Relaxed structures from a DFT study of HCO adsorbed on Al-terminated Al3Ta(110)

They can include metastable forms and reference structures, such as a clean host or a free molecule. Learned potentials proposed many of the starting structures, and made any amorphous part.

A slab (Al66CHOTa18), relaxed in rev-vdW-DF2 with the first 48 atoms held:
87
Lattice="10.8783 0 0 -2.7196 12.8247 0 0 0 25" pbc="T T F"
Al 1.36 2.138 6
Al 4.079 2.138 6
Al 6.799 2.138 6
Al 9.518 2.138 6
Al -1.36 6.412 6
Al 1.36 6.412 6
Al 4.079 6.412 6
Al 6.799 6.412 6
Al -1.36 10.687 6
Al 1.36 10.687 6
Al 4.079 10.687 6
Al 6.799 10.687 6
Al 0 0 7.36
Ta 2.72 0 7.36
Al 5.439 0 7.36
Ta 8.159 0 7.36
Ta 0 4.275 7.36
Al 2.72 4.275 7.36
Ta 5.439 4.275 7.36
Al 8.159 4.275 7.36
Al 0 8.55 7.36
Ta 2.72 8.55 7.36
Al 5.439 8.55 7.36
Ta 8.159 8.55 7.36
Al 1.36 2.138 8.72
Al 4.079 2.138 8.72
Al 6.799 2.138 8.72
Al 9.518 2.138 8.72
Al -1.36 6.412 8.72
Al 1.36 6.412 8.72
Al 4.079 6.412 8.72
Al 6.799 6.412 8.72
Al -1.36 10.687 8.72
Al 1.36 10.687 8.72
Al 4.079 10.687 8.72
Al 6.799 10.687 8.72
Ta 0 0 10.079
Al 2.72 0 10.079
Ta 5.439 0 10.079
Al 8.159 0 10.079
Al 0 4.275 10.079
Ta 2.72 4.275 10.079
Al 5.439 4.275 10.079
Ta 8.159 4.275 10.079
Ta 0 8.55 10.079
Al 2.72 8.55 10.079
Ta 5.439 8.55 10.079
Al 8.159 8.55 10.079
Al 1.369 2.142 11.446
Al 4.06 2.138 11.443
Al 6.786 2.14 11.422
Al 9.523 2.139 11.415
Al 1.355 6.422 11.407
Al 4.085 6.425 11.406
Al 6.799 6.415 11.409
Al 9.513 6.418 11.407
Al -1.351 10.684 11.407
Al 1.367 10.68 11.416
Al 4.082 10.685 11.416
Al 6.796 10.683 11.411
Ta -0.006 4.281 12.768
Ta 5.447 4.294 12.773
Ta 2.715 8.533 12.788
Ta 8.153 8.545 12.783
Ta 5.432 12.817 12.788
Al 2.739 4.337 12.877
Ta -0.014 12.823 12.874
Al 5.439 0.015 13.038
Al 8.156 4.282 13.001
Al -0.004 8.519 12.988
Al 5.434 8.543 13.004
Al 8.115 12.755 12.975
Al 6.801 6.412 14.046
Al 9.515 6.409 14.047
Al -1.372 10.624 14.041
Al 9.468 2.146 14.056
Al 4.179 2.228 14.095
Al 6.821 2.16 14.066
Al 1.348 6.407 14.062
Al 4.088 6.41 14.061
Al 1.355 10.633 14.057
Al 4.067 10.679 14.059
Al 6.776 10.663 14.061
Al 1.247 2.412 14.196
C 2.235 0.697 14.841
O 2.767 2.025 15.296
H 1.724 0.27 15.716

A slab (Al66CHOTa18), relaxed in rev-vdW-DF2 with the first 48 atoms held:
87
Lattice="10.8783 0 0 -2.7196 12.8247 0 0 0 25" pbc="T T F"
Al 1.36 2.138 6
Al 4.079 2.138 6
Al 6.799 2.138 6
Al 9.518 2.138 6
Al -1.36 6.412 6
Al 1.36 6.412 6
Al 4.079 6.412 6
Al 6.799 6.412 6
Al -1.36 10.687 6
Al 1.36 10.687 6
Al 4.079 10.687 6
Al 6.799 10.687 6
Al 0 0 7.36
Ta 2.72 0 7.36
Al 5.439 0 7.36
Ta 8.159 0 7.36
Ta 0 4.275 7.36
Al 2.72 4.275 7.36
Ta 5.439 4.275 7.36
Al 8.159 4.275 7.36
Al 0 8.55 7.36
Ta 2.72 8.55 7.36
Al 5.439 8.55 7.36
Ta 8.159 8.55 7.36
Al 1.36 2.138 8.72
Al 4.079 2.138 8.72
Al 6.799 2.138 8.72
Al 9.518 2.138 8.72
Al -1.36 6.412 8.72
Al 1.36 6.412 8.72
Al 4.079 6.412 8.72
Al 6.799 6.412 8.72
Al -1.36 10.687 8.72
Al 1.36 10.687 8.72
Al 4.079 10.687 8.72
Al 6.799 10.687 8.72
Ta 0 0 10.079
Al 2.72 0 10.079
Ta 5.439 0 10.079
Al 8.159 0 10.079
Al 0 4.275 10.079
Ta 2.72 4.275 10.079
Al 5.439 4.275 10.079
Ta 8.159 4.275 10.079
Ta 0 8.55 10.079
Al 2.72 8.55 10.079
Ta 5.439 8.55 10.079
Al 8.159 8.55 10.079
Al 1.359 2.133 11.413
Al 4.081 2.139 11.412
Al 6.797 2.142 11.409
Al 9.518 2.135 11.413
Al -1.357 6.417 11.416
Al 1.359 6.407 11.411
Al 4.079 6.41 11.41
Al 6.799 6.418 11.413
Al -1.361 10.689 11.428
Al 1.356 10.689 11.407
Al 4.08 10.691 11.411
Al 6.802 10.689 11.441
Ta 8.145 0.005 12.774
Ta 0.002 4.262 12.798
Ta 5.438 4.277 12.789
Ta 2.715 8.539 12.782
Ta 8.168 8.567 12.763
Ta 0.005 12.818 12.778
Al 5.438 0.001 12.991
Al 2.721 4.267 12.999
Al 8.158 4.279 13.007
Al -0.001 8.563 13.021
Al 5.44 8.561 13.016
Al 8.157 12.776 12.969
Al 4.08 2.128 14.048
Al 6.798 2.131 14.044
Al 9.513 2.119 14.048
Al 1.351 6.408 14.047
Al 4.086 6.413 14.046
Al 6.811 6.433 14.05
Al 1.38 10.702 14.038
Al 4.058 10.698 14.043
Al 1.363 2.119 14.051
Al 9.506 6.43 14.053
Al -1.312 10.678 14.172
Al 6.732 10.673 14.199
O -1.937 10.945 15.979
C 7.665 11.011 15.966
H 7.234 11.315 16.948

A slab (Al66CHOTa18), relaxed in rev-vdW-DF2 with the first 48 atoms held:
87
Lattice="10.8783 0 0 -2.7196 12.8247 0 0 0 25" pbc="T T F"
Al 1.36 2.138 6
Al 4.079 2.138 6
Al 6.799 2.138 6
Al 9.518 2.138 6
Al -1.36 6.412 6
Al 1.36 6.412 6
Al 4.079 6.412 6
Al 6.799 6.412 6
Al -1.36 10.687 6
Al 1.36 10.687 6
Al 4.079 10.687 6
Al 6.799 10.687 6
Al 0 0 7.36
Ta 2.72 0 7.36
Al 5.439 0 7.36
Ta 8.159 0 7.36
Ta 0 4.275 7.36
Al 2.72 4.275 7.36
Ta 5.439 4.275 7.36
Al 8.159 4.275 7.36
Al 0 8.55 7.36
Ta 2.72 8.55 7.36
Al 5.439 8.55 7.36
Ta 8.159 8.55 7.36
Al 1.36 2.138 8.72
Al 4.079 2.138 8.72
Al 6.799 2.138 8.72
Al 9.518 2.138 8.72
Al -1.36 6.412 8.72
Al 1.36 6.412 8.72
Al 4.079 6.412 8.72
Al 6.799 6.412 8.72
Al -1.36 10.687 8.72
Al 1.36 10.687 8.72
Al 4.079 10.687 8.72
Al 6.799 10.687 8.72
Ta 0 0 10.079
Al 2.72 0 10.079
Ta 5.439 0 10.079
Al 8.159 0 10.079
Al 0 4.275 10.079
Ta 2.72 4.275 10.079
Al 5.439 4.275 10.079
Ta 8.159 4.275 10.079
Ta 0 8.55 10.079
Al 2.72 8.55 10.079
Ta 5.439 8.55 10.079
Al 8.159 8.55 10.079
Al 1.367 2.134 11.395
Al 6.791 2.142 11.41
Al 9.521 2.135 11.409
Al -1.36 6.415 11.409
Al 1.363 6.416 11.414
Al 4.081 6.419 11.411
Al 6.802 6.418 11.409
Al -1.356 10.694 11.412
Al 1.366 10.691 11.419
Al 4.079 10.683 11.413
Al 6.794 10.681 11.409
Al 4.071 2.136 11.455
Ta 0.007 4.276 12.775
Ta 5.461 4.294 12.777
Ta 2.716 8.548 12.784
Ta 8.156 8.547 12.783
Ta 5.427 12.811 12.772
Ta 2.692 0.047 12.912
Al 5.44 0.027 13.013
Al 2.738 4.257 12.965
Al 8.174 4.287 12.995
Al 0 8.531 12.998
Al 5.434 8.545 13.006
Al 8.106 12.763 12.963
Al 9.475 2.132 14.049
Al 1.213 2.194 14.025
Al 6.865 2.157 14.04
Al 6.805 6.411 14.046
Al 4.273 2.245 14.15
Al -1.354 6.413 14.052
Al 1.365 6.41 14.059
Al 4.083 6.404 14.054
Al -1.376 10.644 14.053
Al 1.347 10.659 14.069
Al 4.069 10.683 14.053
Al 6.777 10.668 14.059
C 2.513 0.757 15.001
O 3.36 1.663 15.597
H 1.861 0.3 15.77
